Relaxed structures from a DFT study of these cases:
- a 2-atom Zn cluster on W(110)
- a single Zn adatom on W(110)
- a 3-atom Zn cluster on W(110)
- a 4-atom Zn cluster on W(110)
- a 5-atom Zn cluster on W(110)
- a 6-atom Zn cluster on W(110)

They can include metastable forms and reference structures, such as a clean host or a free molecule. Learned potentials proposed many of the starting structures, and made any amorphous part.

A slab (W96Zn), relaxed in r2SCAN+rVV10 with the first 48 atoms held:
97
Lattice="10.9521 -7.7443 0 7.3014 10.3257 0 0 0 25.2" pbc="T T F"
W 7.301 -5.163 2
W 10.039 -5.163 2
W 3.651 -2.581 2
W 6.389 -2.581 2
W 9.127 -2.581 2
W 11.865 -2.581 2
W 0 0 2
W 2.738 0 2
W 5.476 0 2
W 8.214 0 2
W 10.952 0 2
W 13.69 0 2
W 1.825 2.581 2
W 4.563 2.581 2
W 7.301 2.581 2
W 10.039 2.581 2
W 12.778 2.581 2
W 15.516 2.581 2
W 3.651 5.163 2
W 6.389 5.163 2
W 9.127 5.163 2
W 11.865 5.163 2
W 5.476 7.744 2
W 8.214 7.744 2
W 9.127 -6.454 4.236
W 5.476 -3.872 4.236
W 8.214 -3.872 4.236
W 10.952 -3.872 4.236
W 1.825 -1.291 4.236
W 4.563 -1.291 4.236
W 7.301 -1.291 4.236
W 10.039 -1.291 4.236
W 12.778 -1.291 4.236
W 0.913 1.291 4.236
W 3.651 1.291 4.236
W 6.389 1.291 4.236
W 9.127 1.291 4.236
W 11.865 1.291 4.236
W 14.603 1.291 4.236
W 2.738 3.872 4.236
W 5.476 3.872 4.236
W 8.214 3.872 4.236
W 10.952 3.872 4.236
W 13.69 3.872 4.236
W 4.563 6.454 4.236
W 7.301 6.454 4.236
W 10.039 6.454 4.236
W 6.389 9.035 4.236
W 10.039 -5.163 6.479
W 3.651 -2.581 6.483
W 6.393 -2.585 6.488
W 9.124 -2.577 6.48
W 11.87 -2.573 6.467
W 2.734 0.003 6.488
W 5.476 0 6.483
W 8.212 0 6.48
W 10.951 0.004 6.479
W 13.69 0 6.479
W 1.831 2.58 6.48
W 4.564 2.58 6.48
W 7.301 2.581 6.479
W 10.037 2.584 6.479
W 12.773 2.581 6.479
W 15.51 2.573 6.467
W 3.655 5.163 6.479
W 6.391 5.161 6.479
W 9.127 5.163 6.479
W 11.864 5.165 6.48
W 14.598 5.164 6.48
W 5.477 7.74 6.479
W 8.216 7.744 6.48
W 7.304 10.321 6.48
W 5.478 -3.868 8.647
W 10.985 -3.824 8.628
W 1.829 -1.287 8.647
W 4.563 -1.291 8.646
W 7.298 -1.294 8.647
W 10.033 -1.28 8.642
W 12.779 -1.289 8.633
W 3.649 1.286 8.647
W 6.387 1.288 8.645
W 9.122 1.293 8.642
W 11.862 1.292 8.641
W 14.601 1.289 8.633
W 16.394 3.825 8.628
W 2.75 3.869 8.642
W 5.48 3.868 8.642
W 8.214 3.872 8.641
W 10.948 3.876 8.642
W 13.678 3.875 8.642
W 4.566 6.452 8.641
W 7.306 6.451 8.642
W 10.041 6.456 8.645
W 6.395 9.025 8.643
W 11.859 -6.45 8.687
W 8.221 -3.877 8.687
Zn 10.047 -5.168 10.614

A slab (W96Zn), relaxed in RPBE with the first 48 atoms held:
97
Lattice="11.0765 -7.8323 0 7.3843 10.443 0 0 0 25.4863" pbc="T T F"
W 7.384 -5.222 2.023
W 10.153 -5.222 2.023
W 3.692 -2.61 2.023
W 6.462 -2.61 2.023
W 9.231 -2.61 2.023
W 12 -2.61 2.023
W 0 0 2.023
W 2.769 0 2.023
W 5.538 0 2.023
W 8.307 0 2.023
W 11.076 0 2.023
W 13.846 0 2.023
W 1.846 2.61 2.023
W 4.615 2.61 2.023
W 7.384 2.61 2.023
W 10.153 2.61 2.023
W 12.923 2.61 2.023
W 15.692 2.61 2.023
W 3.693 5.222 2.023
W 6.462 5.222 2.023
W 9.231 5.222 2.023
W 12 5.222 2.023
W 5.538 7.832 2.023
W 8.307 7.832 2.023
W 9.231 -6.527 4.284
W 5.538 -3.916 4.284
W 8.307 -3.916 4.284
W 11.076 -3.916 4.284
W 1.846 -1.306 4.284
W 4.615 -1.306 4.284
W 7.384 -1.306 4.284
W 10.153 -1.306 4.284
W 12.923 -1.306 4.284
W 0.923 1.306 4.284
W 3.692 1.306 4.284
W 6.462 1.306 4.284
W 9.231 1.306 4.284
W 12 1.306 4.284
W 14.769 1.306 4.284
W 2.769 3.916 4.284
W 5.538 3.916 4.284
W 8.307 3.916 4.284
W 11.076 3.916 4.284
W 13.846 3.916 4.284
W 4.615 6.527 4.284
W 7.384 6.527 4.284
W 10.153 6.527 4.284
W 6.462 9.138 4.284
W 12.005 -2.603 6.539
W 15.686 2.603 6.539
W 10.153 -5.221 6.552
W 3.692 -2.61 6.556
W 6.467 -2.615 6.561
W 9.227 -2.607 6.553
W 2.764 0.004 6.561
W 5.538 0 6.556
W 8.305 0 6.553
W 11.075 0.004 6.551
W 13.846 0 6.552
W 1.851 2.61 6.553
W 4.616 2.609 6.553
W 7.384 2.61 6.552
W 10.151 2.612 6.552
W 12.919 2.611 6.552
W 3.696 5.222 6.551
W 6.464 5.22 6.552
W 9.231 5.222 6.552
W 11.999 5.224 6.553
W 14.764 5.223 6.553
W 5.539 7.829 6.552
W 8.309 7.832 6.553
W 7.387 10.439 6.553
W 5.541 -3.912 8.739
W 11.107 -3.872 8.725
W 1.849 -1.302 8.739
W 4.615 -1.305 8.738
W 7.381 -1.309 8.739
W 10.148 -1.295 8.733
W 12.924 -1.303 8.724
W 3.69 1.301 8.739
W 6.46 1.303 8.736
W 9.226 1.307 8.733
W 11.998 1.307 8.732
W 14.767 1.303 8.724
W 2.78 3.914 8.733
W 5.542 3.913 8.733
W 8.307 3.916 8.732
W 11.073 3.919 8.733
W 13.834 3.918 8.733
W 16.584 3.873 8.725
W 4.617 6.526 8.732
W 7.389 6.525 8.733
W 10.155 6.529 8.736
W 6.467 9.128 8.733
W 11.994 -6.523 8.777
W 8.314 -3.921 8.777
Zn 10.16 -5.226 10.796

A slab (W96Zn), relaxed in PBEsol with the first 48 atoms held:
97
Lattice="10.9275 -7.7269 0 7.285 10.3025 0 0 0 25.1433" pbc="T T F"
W 7.285 -5.151 1.995
W 10.017 -5.151 1.995
W 3.643 -2.575 1.995
W 6.375 -2.575 1.995
W 9.106 -2.575 1.995
W 11.838 -2.575 1.995
W 0 0 1.995
W 2.732 0 1.995
W 5.464 0 1.995
W 8.195 0 1.995
W 10.927 0 1.995
W 13.659 0 1.995
W 1.821 2.575 1.995
W 4.553 2.575 1.995
W 7.285 2.575 1.995
W 10.017 2.575 1.995
W 12.749 2.575 1.995
W 15.481 2.575 1.995
W 3.643 5.151 1.995
W 6.375 5.151 1.995
W 9.106 5.151 1.995
W 11.838 5.151 1.995
W 5.464 7.727 1.995
W 8.195 7.727 1.995
W 9.106 -6.439 4.227
W 5.464 -3.863 4.227
W 8.195 -3.863 4.227
W 10.927 -3.863 4.227
W 1.821 -1.288 4.227
W 4.553 -1.288 4.227
W 7.285 -1.288 4.227
W 10.017 -1.288 4.227
W 12.749 -1.288 4.227
W 0.911 1.288 4.227
W 3.643 1.288 4.227
W 6.375 1.288 4.227
W 9.106 1.288 4.227
W 11.838 1.288 4.227
W 14.57 1.288 4.227
W 2.732 3.863 4.227
W 5.464 3.863 4.227
W 8.195 3.863 4.227
W 10.927 3.863 4.227
W 13.659 3.863 4.227
W 4.553 6.439 4.227
W 7.285 6.44 4.227
W 10.017 6.44 4.227
W 6.375 9.015 4.227
W 11.844 -2.567 6.447
W 15.475 2.568 6.447
W 10.017 -5.151 6.459
W 3.642 -2.575 6.463
W 6.379 -2.579 6.468
W 9.103 -2.571 6.461
W 2.728 0.003 6.468
W 5.463 0 6.463
W 8.194 0 6.461
W 10.927 0.004 6.459
W 13.659 0 6.46
W 1.827 2.575 6.461
W 4.554 2.574 6.461
W 7.285 2.576 6.46
W 10.014 2.578 6.46
W 12.744 2.575 6.459
W 6.377 5.149 6.46
W 3.647 5.152 6.459
W 9.106 5.152 6.46
W 11.837 5.153 6.46
W 14.565 5.153 6.461
W 5.465 7.723 6.459
W 8.197 7.727 6.461
W 7.288 10.298 6.461
W 5.466 -3.859 8.621
W 10.961 -3.815 8.602
W 1.825 -1.284 8.621
W 4.553 -1.288 8.62
W 7.282 -1.291 8.621
W 10.011 -1.277 8.616
W 12.75 -1.286 8.606
W 3.64 1.283 8.621
W 6.373 1.286 8.619
W 9.101 1.29 8.615
W 11.835 1.29 8.614
W 14.568 1.286 8.607
W 16.357 3.816 8.602
W 2.744 3.861 8.616
W 5.468 3.86 8.616
W 8.195 3.863 8.615
W 10.924 3.867 8.615
W 13.647 3.866 8.616
W 4.556 6.437 8.614
W 7.29 6.437 8.615
W 10.018 6.441 8.619
W 6.381 9.005 8.616
W 11.832 -6.435 8.661
W 8.202 -3.868 8.661
Zn 10.025 -5.157 10.583

A slab (W96Zn2), relaxed in r2SCAN+rVV10 with the first 48 atoms held:
98
Lattice="10.9521 -7.7443 0 7.3014 10.3257 0 0 0 25.2" pbc="T T F"
W 7.301 -5.163 2
W 10.039 -5.163 2
W 3.651 -2.581 2
W 6.389 -2.581 2
W 9.127 -2.581 2
W 11.865 -2.581 2
W 0 0 2
W 2.738 0 2
W 5.476 0 2
W 8.214 0 2
W 10.952 0 2
W 13.69 0 2
W 1.825 2.581 2
W 4.563 2.581 2
W 7.301 2.581 2
W 10.039 2.581 2
W 12.778 2.581 2
W 15.516 2.581 2
W 3.651 5.163 2
W 6.389 5.163 2
W 9.127 5.163 2
W 11.865 5.163 2
W 5.476 7.744 2
W 8.214 7.744 2
W 9.127 -6.454 4.236
W 5.476 -3.872 4.236
W 8.214 -3.872 4.236
W 10.952 -3.872 4.236
W 1.825 -1.291 4.236
W 4.563 -1.291 4.236
W 7.301 -1.291 4.236
W 10.039 -1.291 4.236
W 12.778 -1.291 4.236
W 0.913 1.291 4.236
W 3.651 1.291 4.236
W 6.389 1.291 4.236
W 9.127 1.291 4.236
W 11.865 1.291 4.236
W 14.603 1.291 4.236
W 2.738 3.872 4.236
W 5.476 3.872 4.236
W 8.214 3.872 4.236
W 10.952 3.872 4.236
W 13.69 3.872 4.236
W 4.563 6.454 4.236
W 7.301 6.454 4.236
W 10.039 6.454 4.236
W 6.389 9.035 4.236
W 10.948 -7.742 6.477
W 10.042 -5.161 6.478
W 3.647 -2.58 6.477
W 6.383 -2.595 6.462
W 9.13 -2.584 6.48
W 11.86 -2.577 6.491
W 2.732 0.001 6.478
W 5.469 -0.006 6.472
W 8.215 -0.004 6.482
W 10.949 0.002 6.488
W 13.69 -0.003 6.483
W 1.826 2.584 6.483
W 4.566 2.579 6.489
W 7.301 2.586 6.482
W 10.046 2.588 6.472
W 12.784 2.58 6.478
W 15.52 2.579 6.477
W 3.655 5.158 6.491
W 6.386 5.165 6.48
W 9.133 5.177 6.462
W 11.868 5.161 6.477
W 14.607 5.156 6.476
W 5.474 7.742 6.479
W 8.21 7.751 6.476
W 9.132 -6.455 8.641
W 11.86 -6.448 8.643
W 5.479 -3.874 8.632
W 8.226 -3.886 8.643
W 10.95 -3.86 8.646
W 7.268 -1.36 8.625
W 1.815 -1.285 8.639
W 4.546 -1.296 8.635
W 12.771 -1.292 8.65
W 3.629 1.292 8.647
W 11.887 1.289 8.647
W 14.607 1.285 8.643
W 17.335 1.293 8.641
W 2.744 3.873 8.65
W 8.248 3.942 8.625
W 10.969 3.878 8.634
W 13.7 3.866 8.639
W 4.565 6.442 8.646
W 7.289 6.468 8.643
W 10.036 6.455 8.632
W 10.016 -1.274 8.703
W 6.33 1.218 8.673
W 9.186 1.364 8.673
W 5.499 3.856 8.703
Zn 8.142 0.029 10.61
Zn 7.378 2.549 10.61

A slab (W96Zn2), relaxed in r2SCAN+rVV10 with the first 48 atoms held:
98
Lattice="10.9521 -7.7443 0 7.3014 10.3257 0 0 0 25.2" pbc="T T F"
W 7.301 -5.163 2
W 10.039 -5.163 2
W 3.651 -2.581 2
W 6.389 -2.581 2
W 9.127 -2.581 2
W 11.865 -2.581 2
W 0 0 2
W 2.738 0 2
W 5.476 0 2
W 8.214 0 2
W 10.952 0 2
W 13.69 0 2
W 1.825 2.581 2
W 4.563 2.581 2
W 7.301 2.581 2
W 10.039 2.581 2
W 12.778 2.581 2
W 15.516 2.581 2
W 3.651 5.163 2
W 6.389 5.163 2
W 9.127 5.163 2
W 11.865 5.163 2
W 5.476 7.744 2
W 8.214 7.744 2
W 9.127 -6.454 4.236
W 5.476 -3.872 4.236
W 8.214 -3.872 4.236
W 10.952 -3.872 4.236
W 1.825 -1.291 4.236
W 4.563 -1.291 4.236
W 7.301 -1.291 4.236
W 10.039 -1.291 4.236
W 12.778 -1.291 4.236
W 0.913 1.291 4.236
W 3.651 1.291 4.236
W 6.389 1.291 4.236
W 9.127 1.291 4.236
W 11.865 1.291 4.236
W 14.603 1.291 4.236
W 2.738 3.872 4.236
W 5.476 3.872 4.236
W 8.214 3.872 4.236
W 10.952 3.872 4.236
W 13.69 3.872 4.236
W 4.563 6.454 4.236
W 7.301 6.454 4.236
W 10.039 6.454 4.236
W 6.389 9.035 4.236
W 7.298 -5.161 6.477
W 10.036 -5.168 6.471
W 3.651 -2.581 6.479
W 6.386 -2.579 6.479
W 9.123 -2.581 6.485
W 11.859 -2.589 6.468
W 0.003 -0.002 6.477
W 2.741 -0.002 6.479
W 5.476 0 6.481
W 8.216 0 6.483
W 10.944 0.006 6.473
W 13.696 0.008 6.468
W 1.827 2.578 6.485
W 4.563 2.583 6.483
W 7.301 2.581 6.484
W 10.04 2.58 6.483
W 12.776 2.584 6.485
W 15.519 2.586 6.471
W 3.659 5.157 6.473
W 6.387 5.163 6.483
W 9.126 5.162 6.481
W 11.861 5.164 6.479
W 5.479 7.744 6.485
W 8.217 7.742 6.479
W 9.127 -6.454 8.632
W 5.468 -3.867 8.641
W 8.204 -3.869 8.645
W 1.833 -1.296 8.641
W 4.562 -1.292 8.645
W 7.294 -1.288 8.644
W 12.777 -1.291 8.607
W 0.919 1.282 8.645
W 3.656 1.285 8.644
W 6.388 1.29 8.647
W 9.128 1.29 8.646
W 5.475 3.873 8.646
W 8.214 3.873 8.647
W 10.947 3.878 8.644
W 13.684 3.881 8.645
W 7.309 6.451 8.644
W 10.041 6.455 8.645
W 6.399 9.032 8.645
W 10.924 -3.912 8.655
W 10.02 -1.296 8.667
W 11.864 1.311 8.667
W 14.631 1.331 8.655
W 2.739 3.852 8.667
W 4.583 6.459 8.667
Zn 11.918 -2.508 10.642
Zn 13.641 -0.077 10.642

A slab (W96Zn2), relaxed in r2SCAN+rVV10 with the first 48 atoms held:
98
Lattice="10.9521 -7.7443 0 7.3014 10.3257 0 0 0 25.2" pbc="T T F"
W 7.301 -5.163 2
W 10.039 -5.163 2
W 3.651 -2.581 2
W 6.389 -2.581 2
W 9.127 -2.581 2
W 11.865 -2.581 2
W 0 0 2
W 2.738 0 2
W 5.476 0 2
W 8.214 0 2
W 10.952 0 2
W 13.69 0 2
W 1.825 2.581 2
W 4.563 2.581 2
W 7.301 2.581 2
W 10.039 2.581 2
W 12.778 2.581 2
W 15.516 2.581 2
W 3.651 5.163 2
W 6.389 5.163 2
W 9.127 5.163 2
W 11.865 5.163 2
W 5.476 7.744 2
W 8.214 7.744 2
W 9.127 -6.454 4.236
W 5.476 -3.872 4.236
W 8.214 -3.872 4.236
W 10.952 -3.872 4.236
W 1.825 -1.291 4.236
W 4.563 -1.291 4.236
W 7.301 -1.291 4.236
W 10.039 -1.291 4.236
W 12.778 -1.291 4.236
W 0.913 1.291 4.236
W 3.651 1.291 4.236
W 6.389 1.291 4.236
W 9.127 1.291 4.236
W 11.865 1.291 4.236
W 14.603 1.291 4.236
W 2.738 3.872 4.236
W 5.476 3.872 4.236
W 8.214 3.872 4.236
W 10.952 3.872 4.236
W 13.69 3.872 4.236
W 4.563 6.454 4.236
W 7.301 6.454 4.236
W 10.039 6.454 4.236
W 6.389 9.035 4.236
W 7.301 -5.158 6.477
W 10.039 -5.163 6.477
W 3.651 -2.581 6.479
W 6.386 -2.579 6.479
W 9.123 -2.582 6.478
W 11.86 -2.589 6.465
W 0.004 0.001 6.478
W 2.741 -0.002 6.479
W 5.476 0 6.479
W 8.214 0.002 6.48
W 10.947 0.001 6.481
W 13.69 0 6.48
W 1.826 2.577 6.478
W 4.565 2.582 6.48
W 7.302 2.582 6.483
W 10.044 2.578 6.487
W 12.774 2.586 6.479
W 15.521 2.588 6.467
W 3.653 5.159 6.48
W 6.384 5.166 6.488
W 9.127 5.162 6.482
W 11.863 5.163 6.48
W 5.481 7.743 6.479
W 8.214 7.742 6.48
W 5.472 -3.87 8.641
W 8.212 -3.872 8.639
W 10.954 -3.871 8.631
W 4.563 -1.29 8.642
W 7.298 -1.287 8.641
W 10.031 -1.287 8.644
W 12.744 -1.338 8.634
W 0.915 1.289 8.64
W 3.656 1.29 8.641
W 6.39 1.292 8.645
W 9.129 1.295 8.646
W 14.637 1.34 8.63
W 2.745 3.867 8.643
W 5.478 3.876 8.647
W 8.214 3.872 8.645
W 10.95 3.868 8.647
W 13.685 3.88 8.642
W 16.428 3.871 8.633
W 7.298 6.45 8.647
W 10.038 6.451 8.645
W 6.396 9.032 8.643
W 9.129 9.031 8.641
W 15.506 -1.284 8.687
W 11.87 1.287 8.688
Zn 13.668 0.007 10.628
Zn 13.832 0.345 13.048

A slab (W96Zn2), relaxed in RPBE with the first 48 atoms held:
98
Lattice="11.0765 -7.8323 0 7.3843 10.443 0 0 0 25.4863" pbc="T T F"
W 7.384 -5.222 2.023
W 10.153 -5.222 2.023
W 3.692 -2.61 2.023
W 6.462 -2.61 2.023
W 9.231 -2.61 2.023
W 12 -2.61 2.023
W 0 0 2.023
W 2.769 0 2.023
W 5.538 0 2.023
W 8.307 0 2.023
W 11.076 0 2.023
W 13.846 0 2.023
W 1.846 2.61 2.023
W 4.615 2.61 2.023
W 7.384 2.61 2.023
W 10.153 2.61 2.023
W 12.923 2.61 2.023
W 15.692 2.61 2.023
W 3.693 5.222 2.023
W 6.462 5.222 2.023
W 9.231 5.222 2.023
W 12 5.222 2.023
W 5.538 7.832 2.023
W 8.307 7.832 2.023
W 9.231 -6.527 4.284
W 5.538 -3.916 4.284
W 8.307 -3.916 4.284
W 11.076 -3.916 4.284
W 1.846 -1.306 4.284
W 4.615 -1.306 4.284
W 7.384 -1.306 4.284
W 10.153 -1.306 4.284
W 12.923 -1.306 4.284
W 0.923 1.306 4.284
W 3.692 1.306 4.284
W 6.462 1.306 4.284
W 9.231 1.306 4.284
W 12 1.306 4.284
W 14.769 1.306 4.284
W 2.769 3.916 4.284
W 5.538 3.916 4.284
W 8.307 3.916 4.284
W 11.076 3.916 4.284
W 13.846 3.916 4.284
W 4.615 6.527 4.284
W 7.384 6.527 4.284
W 10.153 6.527 4.284
W 6.462 9.138 4.284
W 6.455 -2.624 6.534
W 5.534 -0.007 6.544
W 10.158 2.618 6.544
W 9.237 5.235 6.533
W 14.772 5.216 6.549
W 8.304 7.838 6.549
W 11.073 -7.83 6.551
W 10.156 -5.219 6.552
W 3.689 -2.609 6.55
W 9.233 -2.613 6.553
W 11.994 -2.605 6.565
W 2.764 0.002 6.552
W 8.309 -0.005 6.554
W 11.072 0.003 6.562
W 13.845 -0.004 6.556
W 1.847 2.614 6.556
W 4.62 2.607 6.562
W 7.383 2.616 6.554
W 12.927 2.609 6.552
W 15.695 2.609 6.551
W 3.697 5.216 6.565
W 6.458 5.223 6.553
W 12.002 5.22 6.55
W 5.536 7.83 6.552
W 9.234 -6.529 8.733
W 11.997 -6.522 8.735
W 5.54 -3.917 8.723
W 8.316 -3.929 8.734
W 11.074 -3.905 8.737
W 7.354 -1.368 8.722
W 1.839 -1.3 8.731
W 4.601 -1.309 8.726
W 12.915 -1.305 8.741
W 3.673 1.306 8.738
W 12.018 1.305 8.738
W 14.772 1.301 8.735
W 17.535 1.307 8.733
W 2.777 3.915 8.741
W 11.09 3.92 8.726
W 13.853 3.911 8.731
W 8.338 3.979 8.722
W 4.618 6.516 8.738
W 7.375 6.54 8.734
W 10.151 6.528 8.723
W 10.132 -1.29 8.794
W 6.414 1.237 8.768
W 9.277 1.374 8.767
W 5.559 3.901 8.794
Zn 8.283 -0.016 10.795
Zn 7.412 2.628 10.796

A slab (W96Zn2), relaxed in PBEsol with the first 48 atoms held:
98
Lattice="10.9275 -7.7269 0 7.285 10.3025 0 0 0 25.1433" pbc="T T F"
W 7.285 -5.151 1.995
W 10.017 -5.151 1.995
W 3.643 -2.575 1.995
W 6.375 -2.575 1.995
W 9.106 -2.575 1.995
W 11.838 -2.575 1.995
W 0 0 1.995
W 2.732 0 1.995
W 5.464 0 1.995
W 8.195 0 1.995
W 10.927 0 1.995
W 13.659 0 1.995
W 1.821 2.575 1.995
W 4.553 2.575 1.995
W 7.285 2.575 1.995
W 10.017 2.575 1.995
W 12.749 2.575 1.995
W 15.481 2.575 1.995
W 3.643 5.151 1.995
W 6.375 5.151 1.995
W 9.106 5.151 1.995
W 11.838 5.151 1.995
W 5.464 7.727 1.995
W 8.195 7.727 1.995
W 9.106 -6.439 4.227
W 5.464 -3.863 4.227
W 8.195 -3.863 4.227
W 10.927 -3.863 4.227
W 1.821 -1.288 4.227
W 4.553 -1.288 4.227
W 7.285 -1.288 4.227
W 10.017 -1.288 4.227
W 12.749 -1.288 4.227
W 0.911 1.288 4.227
W 3.643 1.288 4.227
W 6.375 1.288 4.227
W 9.106 1.288 4.227
W 11.838 1.288 4.227
W 14.57 1.288 4.227
W 2.732 3.863 4.227
W 5.464 3.863 4.227
W 8.195 3.863 4.227
W 10.927 3.863 4.227
W 13.659 3.863 4.227
W 4.553 6.439 4.227
W 7.285 6.44 4.227
W 10.017 6.44 4.227
W 6.375 9.015 4.227
W 6.368 -2.589 6.441
W 9.112 5.165 6.441
W 10.924 -7.724 6.458
W 10.02 -5.148 6.459
W 12.749 -5.147 6.463
W 3.639 -2.573 6.458
W 9.11 -2.578 6.461
W 11.833 -2.57 6.472
W 2.727 0.003 6.459
W 5.457 -0.008 6.451
W 8.196 -0.004 6.464
W 10.924 0.003 6.47
W 13.659 -0.004 6.463
W 4.557 2.573 6.471
W 7.284 2.58 6.464
W 10.023 2.584 6.451
W 12.754 2.573 6.459
W 15.484 2.573 6.458
W 3.647 5.146 6.472
W 11.841 5.149 6.458
W 14.574 5.145 6.457
W 6.37 5.153 6.461
W 5.461 7.724 6.459
W 8.191 7.733 6.457
W 9.111 -6.441 8.614
W 11.834 -6.434 8.616
W 5.466 -3.865 8.604
W 8.205 -3.879 8.615
W 10.925 -3.851 8.62
W 7.251 -1.358 8.601
W 1.812 -1.282 8.613
W 4.535 -1.294 8.609
W 12.741 -1.288 8.623
W 6.318 1.215 8.645
W 3.62 1.288 8.62
W 11.861 1.288 8.62
W 14.574 1.282 8.616
W 17.297 1.29 8.614
W 9.162 1.361 8.645
W 2.739 3.864 8.623
W 8.229 3.933 8.601
W 10.945 3.869 8.609
W 13.668 3.858 8.612
W 4.555 6.427 8.62
W 10.015 6.441 8.604
W 7.275 6.455 8.615
W 9.992 -1.27 8.676
W 5.489 3.846 8.676
Zn 8.125 0.026 10.59
Zn 7.359 2.548 10.59

A slab (W96Zn2), relaxed in RPBE with the first 48 atoms held:
98
Lattice="11.0765 -7.8323 0 7.3843 10.443 0 0 0 25.4863" pbc="T T F"
W 7.384 -5.222 2.023
W 10.153 -5.222 2.023
W 3.692 -2.61 2.023
W 6.462 -2.61 2.023
W 9.231 -2.61 2.023
W 12 -2.61 2.023
W 0 0 2.023
W 2.769 0 2.023
W 5.538 0 2.023
W 8.307 0 2.023
W 11.076 0 2.023
W 13.846 0 2.023
W 1.846 2.61 2.023
W 4.615 2.61 2.023
W 7.384 2.61 2.023
W 10.153 2.61 2.023
W 12.923 2.61 2.023
W 15.692 2.61 2.023
W 3.693 5.222 2.023
W 6.462 5.222 2.023
W 9.231 5.222 2.023
W 12 5.222 2.023
W 5.538 7.832 2.023
W 8.307 7.832 2.023
W 9.231 -6.527 4.284
W 5.538 -3.916 4.284
W 8.307 -3.916 4.284
W 11.076 -3.916 4.284
W 1.846 -1.306 4.284
W 4.615 -1.306 4.284
W 7.384 -1.306 4.284
W 10.153 -1.306 4.284
W 12.923 -1.306 4.284
W 0.923 1.306 4.284
W 3.692 1.306 4.284
W 6.462 1.306 4.284
W 9.231 1.306 4.284
W 12 1.306 4.284
W 14.769 1.306 4.284
W 2.769 3.916 4.284
W 5.538 3.916 4.284
W 8.307 3.916 4.284
W 11.076 3.916 4.284
W 13.846 3.916 4.284
W 4.615 6.527 4.284
W 7.384 6.527 4.284
W 10.153 6.527 4.284
W 6.462 9.138 4.284
W 11.994 -2.618 6.538
W 15.697 2.618 6.538
W 7.383 -5.218 6.551
W 10.153 -5.221 6.551
W 3.692 -2.611 6.552
W 6.459 -2.609 6.552
W 9.227 -2.611 6.551
W 0.004 0.001 6.551
W 2.772 -0.002 6.552
W 5.538 0 6.552
W 8.307 0.002 6.553
W 11.072 0.001 6.553
W 13.845 0 6.552
W 1.847 2.607 6.551
W 4.617 2.611 6.553
W 7.385 2.611 6.556
W 10.159 2.607 6.56
W 12.921 2.615 6.553
W 3.694 5.218 6.553
W 6.456 5.225 6.56
W 9.23 5.221 6.555
W 11.998 5.221 6.553
W 5.542 7.832 6.553
W 8.307 7.831 6.553
W 9.23 -6.527 8.724
W 5.534 -3.915 8.733
W 8.306 -3.915 8.732
W 11.077 -3.916 8.723
W 1.849 -1.309 8.733
W 4.615 -1.305 8.733
W 7.381 -1.302 8.733
W 10.145 -1.302 8.733
W 12.894 -1.346 8.729
W 0.925 1.304 8.732
W 3.696 1.304 8.733
W 6.463 1.308 8.736
W 9.234 1.309 8.738
W 14.798 1.346 8.728
W 2.775 3.909 8.733
W 5.541 3.921 8.738
W 8.307 3.916 8.738
W 11.074 3.912 8.738
W 13.84 3.923 8.734
W 7.381 6.523 8.738
W 10.152 6.525 8.736
W 6.47 9.135 8.734
W 15.684 -1.299 8.777
W 12.007 1.301 8.777
Zn 13.834 0 10.819
Zn 13.941 0.112 13.424

A slab (W96Zn2), relaxed in PBEsol with the first 48 atoms held:
98
Lattice="10.9275 -7.7269 0 7.285 10.3025 0 0 0 25.1433" pbc="T T F"
W 7.285 -5.151 1.995
W 10.017 -5.151 1.995
W 3.643 -2.575 1.995
W 6.375 -2.575 1.995
W 9.106 -2.575 1.995
W 11.838 -2.575 1.995
W 0 0 1.995
W 2.732 0 1.995
W 5.464 0 1.995
W 8.195 0 1.995
W 10.927 0 1.995
W 13.659 0 1.995
W 1.821 2.575 1.995
W 4.553 2.575 1.995
W 7.285 2.575 1.995
W 10.017 2.575 1.995
W 12.749 2.575 1.995
W 15.481 2.575 1.995
W 3.643 5.151 1.995
W 6.375 5.151 1.995
W 9.106 5.151 1.995
W 11.838 5.151 1.995
W 5.464 7.727 1.995
W 8.195 7.727 1.995
W 9.106 -6.439 4.227
W 5.464 -3.863 4.227
W 8.195 -3.863 4.227
W 10.927 -3.863 4.227
W 1.821 -1.288 4.227
W 4.553 -1.288 4.227
W 7.285 -1.288 4.227
W 10.017 -1.288 4.227
W 12.749 -1.288 4.227
W 0.911 1.288 4.227
W 3.643 1.288 4.227
W 6.375 1.288 4.227
W 9.106 1.288 4.227
W 11.838 1.288 4.227
W 14.57 1.288 4.227
W 2.732 3.863 4.227
W 5.464 3.863 4.227
W 8.195 3.863 4.227
W 10.927 3.863 4.227
W 13.659 3.863 4.227
W 4.553 6.439 4.227
W 7.285 6.44 4.227
W 10.017 6.44 4.227
W 6.375 9.015 4.227
W 11.832 -2.584 6.443
W 15.487 2.584 6.444
W 10.017 -5.151 6.458
W 7.284 -5.147 6.46
W 3.642 -2.576 6.46
W 6.372 -2.574 6.46
W 9.102 -2.576 6.459
W 0.004 0.001 6.459
W 2.735 -0.002 6.46
W 5.464 0 6.46
W 8.196 0.002 6.461
W 10.924 0.001 6.462
W 13.659 0 6.462
W 1.822 2.572 6.459
W 4.555 2.576 6.461
W 7.286 2.577 6.463
W 10.022 2.572 6.468
W 12.747 2.58 6.461
W 3.644 5.148 6.463
W 6.369 5.155 6.468
W 9.105 5.15 6.463
W 11.836 5.151 6.461
W 5.468 7.726 6.462
W 8.196 7.725 6.461
W 9.106 -6.439 8.604
W 8.193 -3.862 8.614
W 10.927 -3.863 8.603
W 1.825 -1.292 8.614
W 4.554 -1.288 8.614
W 7.282 -1.284 8.614
W 10.008 -1.284 8.617
W 12.715 -1.337 8.61
W 0.913 1.286 8.614
W 3.647 1.286 8.614
W 6.376 1.29 8.617
W 9.111 1.292 8.62
W 14.607 1.338 8.605
W 2.738 3.855 8.617
W 5.465 3.87 8.619
W 8.195 3.864 8.619
W 10.925 3.857 8.62
W 13.653 3.872 8.617
W 7.28 6.436 8.619
W 10.015 6.436 8.617
W 12.744 6.44 8.614
W 6.385 9.013 8.617
W 15.469 -1.28 8.662
W 11.848 1.281 8.661
Zn 13.646 0.004 10.607
Zn 13.786 0.24 13.042
